Relaxed point defects in Na2SrGeSe4 (I-42m)

Each is one defect in a periodic cell, named by the atoms that it adds and removes. Nearby atoms may have rearranged, and its site needn't be the most stable one. Unless it was free, the lattice is the bulk crystal's, which may come from another functional.

One Sr vacancy (Ge6Na12Se24Sr5, charge -2), relaxed in r2SCAN+rVV10:
47
Lattice="-7.4824 0 7.7068 -7.4824 0 -7.7068 -3.7412 -11.2236 -3.8534" pbc="T T T"
Se -9.87 -9.716 -8.832
Sr -7.492 -7.551 -7.718
Se -9.833 -5.142 -6.477
Se -12.693 -9.934 -6.309
Na -7.477 -3.685 -6.099
Na -11.198 -7.57 -5.981
Na -7.278 -11.134 -5.639
Se -8.836 -8.841 -5.179
Se -13.457 -6.028 -5.186
Se -6.159 -6.051 -5.137
Se -8.79 -1.567 -4.93
Ge -14.895 -7.439 -3.942
Sr -11.216 -3.768 -3.857
Ge -7.562 -7.433 -3.802
Ge -7.458 -0.01 -3.761
Se -13.61 -8.837 -2.562
Se -16.303 -6.071 -2.6
Se -9.002 -6.044 -2.53
Se -6.195 -8.745 -2.424
Se -5.983 -1.27 -2.401
Na -7.515 -3.625 -2.349
Na -3.728 -7.519 -2.061
Na -15.126 -11.147 -1.92
Na -14.958 -3.69 -1.75
Na -11.4 -0.075 -1.845
Na -11.262 -7.575 -1.616
Se -9.783 -9.949 -1.478
Se -5.192 -5.16 -1.375
Se -2.418 -2.436 -1.447
Se -9.873 -2.402 -1.313
Se -12.618 -5.123 -1.249
Ge -3.772 -3.766 -0.076
Sr -7.466 -7.211 -0.02
Sr -7.531 -0.022 -0.015
Ge -11.188 -3.767 0.072
Se -12.584 -9.71 1.071
Se -5.053 -2.378 1.312
Se -9.801 -5.194 1.361
Se -12.533 -2.413 1.428
Na -3.545 -0.058 2.011
Na -11.259 -7.567 2.167
Na -7.447 -3.638 2.213
Se -8.751 -8.747 2.36
Se -8.964 -1.319 2.424
Ge -7.482 -0.013 3.742
Sr -11.219 -3.824 3.843
Se -6.118 -1.516 4.934

One Ge vacancy (Ge5Na12Se24Sr6, charge -4), relaxed in r2SCAN+rVV10:
47
Lattice="-7.4824 0 7.7068 -7.4824 0 -7.7068 -3.7412 -11.2236 -3.8534" pbc="T T T"
Se -9.625 -9.68 -8.961
Sr -7.731 -7.673 -7.821
Sr -7.513 -0.041 -7.091
Se -12.81 -9.667 -6.527
Se -9.874 -5.274 -6.391
Na -14.964 -11.116 -5.79
Na -11.332 -7.557 -5.775
Na -7.574 -3.73 -5.749
Se -6.217 -6.161 -5.298
Se -8.904 -8.929 -5.157
Se -13.598 -5.962 -5.14
Se -9.109 -1.617 -5.067
Sr -11.09 -3.566 -3.983
Ge -7.49 -7.542 -3.868
Ge -14.966 -7.416 -3.863
Sr -3.881 -3.552 -3.742
Se -6.08 -8.91 -2.56
Se -13.51 -8.753 -2.57
Se -16.329 -5.979 -2.562
Se -5.861 -1.605 -2.64
Se -8.762 -6.151 -2.443
Na -14.847 -3.721 -1.953
Na -7.4 -3.721 -1.964
Na -14.942 -11.138 -1.902
Na -3.647 -7.559 -1.905
Na -11.154 -7.457 -1.95
Na -3.715 -0.105 -1.938
Se -9.89 -9.89 -1.424
Se -12.47 -5.04 -1.43
Se -5.1 -5.265 -1.317
Se -2.272 -2.472 -1.258
Se -9.807 -2.312 -1.325
Sr -7.475 -0.022 -0.633
Ge -11.23 -11.207 -0.002
Ge -3.744 -3.823 0.009
Ge -11.223 -3.652 0.005
Sr -7.221 -7.631 0.105
Se -5.218 -2.444 1.243
Se -12.657 -2.31 1.315
Se -12.589 -9.871 1.386
Se -9.965 -5.033 1.435
Na -11.29 -7.452 1.938
Na -7.582 -3.718 1.939
Na -3.766 -0.086 1.995
Se -8.927 -8.742 2.527
Se -8.877 -1.348 2.516
Se -6.095 -1.309 5.222

One interstitial Na atom (Ge6Na13Se24Sr6, charge +1), relaxed in r2SCAN+rVV10:
49
Lattice="-7.4824 0 7.7068 -7.4824 0 -7.7068 -3.7412 -11.2236 -3.8534" pbc="T T T"
Se -9.873 -9.69 -8.874
Ge -11.279 -11.206 -7.694
Se -9.73 -5.246 -6.483
Se -12.822 -10.011 -6.337
Na -7.423 -11.209 -6.179
Na -11.162 -7.714 -6.119
Na -7.447 -3.632 -5.96
Se -8.818 -1.253 -5.351
Se -13.51 -6.242 -5.265
Se -8.786 -8.984 -5.135
Se -6.157 -6.033 -5.1
Sr -11.222 -11.125 -3.853
Ge -14.955 -7.511 -3.897
Sr -11.218 -4.411 -3.852
Sr -3.743 -10.905 -3.847
Ge -7.481 -7.507 -3.813
Na -11.218 -0.568 -3.842
Se -13.643 -8.969 -2.559
Se -16.298 -6.052 -2.614
Se -6.046 -8.865 -2.509
Se -6.135 -1.365 -2.513
Se -8.929 -6.246 -2.442
Na -7.542 -3.796 -2.064
Na -3.735 -7.344 -1.992
Na -14.979 -3.645 -1.931
Na -11.261 -7.71 -1.576
Se -10.006 -2.487 -1.643
Na -14.985 -11.197 -1.476
Se -9.615 -10.024 -1.364
Se -5.161 -5.061 -1.267
Se -2.436 -2.286 -1.275
Se -12.716 -5.239 -1.218
Na -11.246 -0.067 -0.733
Ge -11.238 -3.764 -0.079
Ge -11.146 -11.21 0.014
Sr -7.477 -7.613 -0.001
Sr -14.964 -7.394 -0.004
Ge -3.71 -3.77 0.072
Na -3.717 -0.052 0.779
Se -12.575 -9.683 1.154
Se -9.815 -5.061 1.281
Se -12.493 -2.258 1.267
Se -4.934 -2.484 1.638
Na -7.396 -3.8 1.88
Na -11.225 -7.35 2.006
Se -8.897 -8.876 2.505
Se -8.79 -1.385 2.538
Sr -11.22 -3.765 3.855
Se -6.126 -1.237 5.391

One interstitial Sr atom (Ge6Na12Se24Sr7, charge +2), relaxed in r2SCAN+rVV10:
49
Lattice="-7.4824 0 7.7068 -7.4824 0 -7.7068 -3.7412 -11.2236 -3.8534" pbc="T T T"
Se -9.876 -9.645 -8.922
Ge -11.182 -11.202 -7.699
Se -9.699 -5.243 -6.484
Se -12.689 -9.992 -6.3
Na -11.122 -7.678 -6.052
Na -7.381 -3.734 -5.903
Se -8.725 -1.3 -5.33
Se -13.474 -6.213 -5.198
Se -8.769 -9.044 -5.142
Se -6.089 -6.153 -5.032
Sr -11.267 -11.219 -3.855
Ge -14.94 -7.575 -3.941
Sr -11.217 -4.421 -3.85
Sr -11.208 -0.271 -3.864
Sr -3.763 -10.932 -3.844
Ge -7.497 -7.579 -3.781
Se -16.36 -6.16 -2.686
Se -13.66 -9.028 -2.572
Se -8.962 -6.224 -2.512
Se -6.048 -1.366 -2.526
Na -3.596 0.001 -2.43
Se -6.184 -8.953 -2.343
Na -7.565 -3.741 -2.134
Na -3.863 -7.353 -2.005
Na -15.031 -3.732 -1.92
Se -10.041 -2.433 -1.661
Na -11.305 -7.683 -1.619
Na -15.069 -11.207 -1.431
Se -9.761 -10.025 -1.438
Se -2.421 -2.287 -1.259
Se -12.729 -5.233 -1.21
Se -5.184 -4.996 -1.227
Na -11.247 -0.088 -0.508
Ge -11.256 -3.749 -0.088
Ge -11.241 -11.208 0.005
Sr -14.962 -7.42 -0.006
Sr -7.465 -7.228 -0.007
Ge -3.681 -3.754 0.109
Na -3.799 -0.065 0.485
Se -12.556 -9.64 1.201
Se -9.761 -5.011 1.232
Se -12.515 -2.269 1.266
Se -4.894 -2.429 1.674
Na -11.097 -7.352 2.01
Na -7.364 -3.739 2.001
Se -8.767 -8.946 2.325
Se -8.9 -1.406 2.58
Sr -11.201 -3.774 3.85
Se -6.206 -1.273 5.363

Na in place of one Sr atom (Ge6Na13Se24Sr5, charge -1), relaxed in r2SCAN+rVV10:
48
Lattice="-7.4824 0 7.7068 -7.4824 0 -7.7068 -3.7412 -11.2236 -3.8534" pbc="T T T"
Se -9.833 -9.829 -9.02
Ge -11.221 -11.22 -7.714
Sr -7.489 -7.603 -7.714
Se -12.626 -9.861 -6.377
Se -9.861 -5.105 -6.395
Na -11.223 -7.497 -5.833
Na -7.491 -3.723 -5.846
Na -15.012 -11.217 -5.739
Se -8.877 -8.87 -5.16
Se -6.134 -6.113 -5.21
Se -13.514 -6.037 -5.156
Se -8.852 -1.391 -5.176
Sr -11.234 -11.22 -3.866
Ge -14.921 -7.449 -3.889
Sr -11.226 -3.682 -3.866
Ge -7.521 -7.456 -3.838
Se -13.577 -8.868 -2.562
Se -8.927 -6.037 -2.575
Se -6.165 -8.779 -2.457
Se -16.304 -6.099 -2.522
Se -6.086 -1.352 -2.506
Na -3.717 -7.523 -1.997
Na -7.482 -3.709 -1.975
Na -7.444 -11.208 -1.919
Na -11.225 -7.497 -1.897
Na -3.708 -0.007 -1.861
Na -14.944 -3.717 -1.826
Se -9.842 -9.861 -1.367
Se -2.418 -2.438 -1.432
Se -5.162 -5.186 -1.331
Se -12.576 -5.114 -1.327
Se -9.844 -2.349 -1.309
Ge -11.231 -11.219 -0.015
Sr -7.477 -7.333 -0.008
Ge -11.19 -3.76 0.022
Ge -3.769 -3.763 -0.045
Na -0.011 -0.025 -0.006
Se -12.625 -9.829 1.285
Se -9.794 -5.172 1.315
Se -5.123 -2.345 1.275
Se -12.554 -2.43 1.393
Na -11.263 -0.007 1.894
Na -11.233 -7.526 1.973
Na -7.474 -3.706 2.018
Se -8.794 -8.781 2.442
Se -8.884 -1.361 2.492
Sr -11.23 -3.839 3.839
Se -6.109 -1.387 5.149

Na in place of one Ge atom (Ge5Na13Se24Sr6, charge -3), relaxed in r2SCAN+rVV10:
48
Lattice="-7.4824 0 7.7068 -7.4824 0 -7.7068 -3.7412 -11.2236 -3.8534" pbc="T T T"
Se -9.658 -9.678 -9.261
Sr -7.866 -7.672 -7.822
Sr -7.511 -0.05 -7.517
Se -9.864 -5.304 -6.405
Se -12.781 -9.65 -6.23
Na -7.541 -3.776 -5.943
Na -15 -11.101 -5.716
Na -11.304 -7.514 -5.527
Se -6.23 -6.192 -5.319
Se -9.079 -1.624 -5.346
Se -8.92 -8.973 -5.127
Se -13.585 -5.948 -5.114
Sr -10.98 -3.577 -3.968
Ge -7.497 -7.56 -3.87
Ge -14.965 -7.407 -3.865
Na -7.472 -0.036 -3.866
Sr -3.978 -3.564 -3.76
Se -6.074 -8.948 -2.59
Se -16.344 -5.975 -2.585
Se -13.536 -8.702 -2.485
Se -8.767 -6.166 -2.444
Se -5.879 -1.615 -2.365
Na -3.674 -7.527 -2.12
Na -14.846 -3.736 -2.062
Na -14.918 -11.135 -1.986
Na -11.171 -7.415 -1.81
Na -7.429 -3.765 -1.769
Na -3.682 -0.109 -1.839
Se -12.45 -4.968 -1.458
Se -9.879 -9.866 -1.402
Se -5.103 -5.292 -1.311
Se -2.292 -2.53 -1.334
Se -9.78 -2.246 -1.289
Sr -7.481 -0.03 -0.214
Ge -11.226 -11.196 -0.007
Ge -3.74 -3.848 0.005
Ge -11.219 -3.607 0.004
Sr -7.104 -7.62 0.103
Se -5.189 -2.509 1.316
Se -12.682 -2.257 1.275
Se -12.589 -9.863 1.372
Se -9.988 -4.984 1.45
Na -11.283 -7.426 1.865
Na -3.795 -0.096 1.93
Na -7.593 -3.729 2.022
Se -8.901 -8.688 2.442
Se -8.879 -1.338 2.523
Se -6.085 -1.314 5.19

Ge in place of one Na atom (Ge7Na11Se24Sr6, charge +3), loosely relaxed in r2SCAN+rVV10:
48
Lattice="-7.4824 0 7.7068 -7.4824 0 -7.7068 -3.7412 -11.2236 -3.8534" pbc="T T T"
Se -9.984 -9.312 -8.624
Ge -11.468 -11.032 -7.66
Sr -7.291 -7.231 -7.483
Se -12.801 -9.754 -6.231
Se -9.624 -5.075 -6.17
Na -11.157 -7.46 -5.805
Na -7.436 -3.417 -5.581
Se -8.905 -1.06 -5.375
Se -8.546 -8.75 -4.996
Se -13.83 -6.187 -5.021
Se -5.97 -5.758 -5.044
Sr -11.385 -3.695 -3.884
Ge -15.094 -7.729 -3.789
Ge -7.292 -7.205 -3.759
Se -5.574 -8.693 -2.752
Se -6.129 -1.151 -2.703
Se -13.737 -8.814 -2.258
Se -8.626 -6.1 -2.232
Na -15.029 -3.876 -2.17
Na -3.656 -0.016 -1.95
Na -11.167 -7.464 -1.908
Ge -3.715 -7.49 -1.865
Na -11.27 -0.226 -1.901
Na -7.163 -3.734 -1.779
Na -15.126 -11.139 -1.704
Se -9.887 -9.931 -1.532
Se -2.418 -2.556 -1.476
Se -9.724 -2.492 -1.503
Se -12.657 -5.139 -1.405
Se -4.928 -5.689 -0.892
Ge -11.218 -3.739 -0.15
Sr -14.816 -0.147 -0.243
Sr -7.701 -0.13 -0.037
Ge -3.525 -3.904 0.068
Sr -7.589 -7.716 0.173
Se -5.192 -2.602 1.086
Se -12.593 -2.216 1.077
Se -9.934 -5.158 1.232
Se -12.531 -9.886 1.254
Na -3.876 -0.056 1.533
Na -7.601 -3.794 1.859
Na -11.248 -7.499 2.219
Se -8.982 -1.415 2.465
Se -8.961 -9.131 2.608
Sr -11.215 -3.584 3.565
Ge -7.487 -0.057 3.716
Se -9.347 -6.264 4.94
Se -6.114 -1.528 4.954

Ge in place of one Sr atom (Ge7Na12Se24Sr5, charge +2), loosely relaxed in r2SCAN+rVV10:
48
Lattice="-7.4824 0 7.7068 -7.4824 0 -7.7068 -3.7412 -11.2236 -3.8534" pbc="T T T"
Se -9.988 -9.996 -9.917
Se -12.569 -9.916 -6.805
Se -9.76 -5.072 -6.41
Se -8.724 -1.224 -6.086
Na -11.237 -7.492 -6.025
Na -14.902 -11.143 -5.69
Na -7.341 -3.694 -5.728
Se -8.884 -8.862 -5.377
Se -6.033 -6.121 -5.162
Se -13.465 -6.109 -5.079
Ge -7.484 -0.014 -4.339
Ge -7.565 -7.471 -3.944
Sr -11.232 -4.149 -3.878
Ge -14.898 -7.464 -3.785
Se -6.135 -1.365 -2.975
Se -8.959 -6.074 -2.657
Se -16.399 -6.093 -2.559
Se -6.337 -8.786 -2.474
Se -13.612 -8.88 -2.347
Na -3.887 -7.483 -2.129
Na -7.478 -3.734 -1.986
Na -11.225 -7.505 -1.86
Na -15.079 -3.702 -1.862
Na -7.524 -11.163 -1.755
Na -3.822 -0.067 -1.848
Se -13.716 -1.209 -1.665
Se -9.86 -2.359 -1.528
Se -2.571 -2.461 -1.441
Se -12.658 -5.111 -1.31
Se -5.217 -5.173 -1.216
Se -9.909 -9.862 -0.918
Ge -11.141 -3.757 -0.077
Sr -7.492 -7.259 -0.009
Sr -14.964 -7.081 -0.007
Ge -3.806 -3.759 0.038
Sr -7.474 -0.005 0.001
Ge -11.228 -11.216 0.461
Se -9.72 -5.138 1.202
Se -12.4 -2.43 1.355
Se -5.115 -2.326 1.44
Na -11.096 -7.481 1.919
Na -7.453 -3.752 2.046
Na -11.176 -0.071 2.076
Se -12.475 -9.99 2.19
Se -8.677 -8.757 2.46
Se -8.781 -1.36 2.922
Ge -11.222 -11.213 3.836
Sr -11.232 -3.927 3.821
